Relaxed point defects in RbDySe2 (R-3m)

Each is one defect in a periodic cell, named by the atoms that it adds and removes. Nearby atoms may have rearranged, and its site needn't be the most stable one. Unless it was free, the lattice is the bulk crystal's, which may come from another functional.

Dy in place of one Se atom (Dy13Rb12Se23, charge -2, atomic moments summing to 0.9 μB), loosely relaxed in r2SCAN+rVV10:
48
Lattice="-8.3744 2.4175 -7.8942 -2.0936 -8.4612 -7.8942 -10.468 1.2087 7.8942" pbc="T T T"
Dy -10.504 -3.727 -11.845
Se -6.288 -6.049 -10.27
Se -12.537 -2.412 -10.287
Se -8.405 -2.426 -10.279
Rb -16.698 -4.853 -7.918
Rb -8.343 -4.821 -7.857
Rb -10.466 -1.231 -7.949
Rb -12.653 -4.515 -7.632
Se -4.21 -7.108 -5.745
Se -12.694 -0.078 -5.693
Se -8.268 -0.088 -5.732
Se -8.311 -7.24 -5.466
Se -18.829 -3.62 -5.513
Se -10.425 -3.589 -5.473
Se -6.249 -3.613 -5.522
Se -14.707 -3.595 -5.437
Dy -10.466 1.223 -4.53
Dy -6.19 -6.029 -3.984
Dy -8.32 -2.352 -3.989
Dy -4.17 -2.399 -3.967
Dy -14.668 -6.036 -3.942
Dy -10.434 -6.025 -3.95
Dy -16.774 -2.433 -3.888
Dy -12.51 -2.351 -3.944
Dy -14.564 1.216 -3.938
Dy -6.385 1.237 -3.932
Se -12.522 -4.789 -2.406
Se -8.335 -4.812 -2.401
Se -14.589 -1.171 -2.396
Se -6.274 -1.194 -2.396
Se -2.07 -1.197 -2.387
Se -10.382 -0.972 -2.447
Se -16.687 2.426 -2.404
Se -12.298 2.376 -2.439
Dy -9.439 1.764 -1.922
Rb -12.501 -7.218 -0.069
Rb -14.638 -3.526 -0.068
Rb -16.661 -0.039 -0.065
Rb -4.209 0.015 -0.06
Rb -6.358 -3.672 -0.047
Rb -10.456 -3.58 -0.02
Rb -12.569 -0.003 0.054
Rb -8.14 -0.238 0.269
Se -10.437 1.224 2.348
Se -12.543 -2.453 2.388
Se -14.676 1.24 2.384
Se -8.365 -2.479 2.46
Dy -10.461 -1.218 3.951

Dy in place of one Rb atom (Dy13Rb11Se24, charge +2), relaxed in r2SCAN+rVV10:
48
Lattice="-8.3744 2.4175 -7.8942 -2.0936 -8.4612 -7.8942 -10.468 1.2087 7.8942" pbc="T T T"
Dy -10.458 -3.63 -11.96
Se -10.47 -6.045 -10.428
Se -12.562 -2.49 -10.375
Se -6.362 -6.013 -10.346
Se -8.386 -2.505 -10.346
Rb -12.531 -4.891 -7.896
Rb -8.436 -4.871 -7.904
Rb -16.561 -4.849 -7.889
Rb -4.252 -4.725 -7.896
Rb -10.55 -1.379 -7.903
Rb -6.218 -1.321 -7.895
Se -18.979 -3.707 -5.853
Se -4.046 -7.337 -5.845
Se -8.378 0.159 -5.842
Se -6.285 -3.63 -5.501
Se -12.608 -0.027 -5.493
Se -8.455 -7.268 -5.418
Se -14.594 -3.664 -5.416
Se -10.522 -3.688 -5.418
Dy -10.443 1.223 -4.081
Dy -6.279 1.216 -4.065
Dy -6.321 -6.041 -3.985
Dy -8.39 -2.453 -3.987
Dy -16.713 -2.398 -3.972
Dy -12.549 -2.381 -3.912
Dy -4.228 -2.442 -3.928
Dy -14.618 1.202 -3.911
Dy -14.66 -6.053 -3.831
Dy -10.49 -6.057 -3.819
Se -6.342 -1.176 -2.48
Se -10.418 -1.148 -2.481
Se -12.482 2.428 -2.48
Se -8.329 -4.81 -2.404
Se -14.653 -1.208 -2.396
Se -16.893 2.503 -2.05
Se -12.557 -5.004 -2.049
Se -1.955 -1.13 -2.042
Rb -6.282 -3.628 -0.002
Rb -10.385 -3.457 0.005
Rb -12.502 0.034 0.007
Rb -4.374 0.012 -0.008
Rb -8.408 0.052 -0.002
Se -12.551 -2.333 2.449
Se -14.575 1.176 2.45
Se -8.376 -2.347 2.478
Se -10.467 1.208 2.534
Dy -10.479 -1.21 4.062
Dy -10.473 1.206 7.881
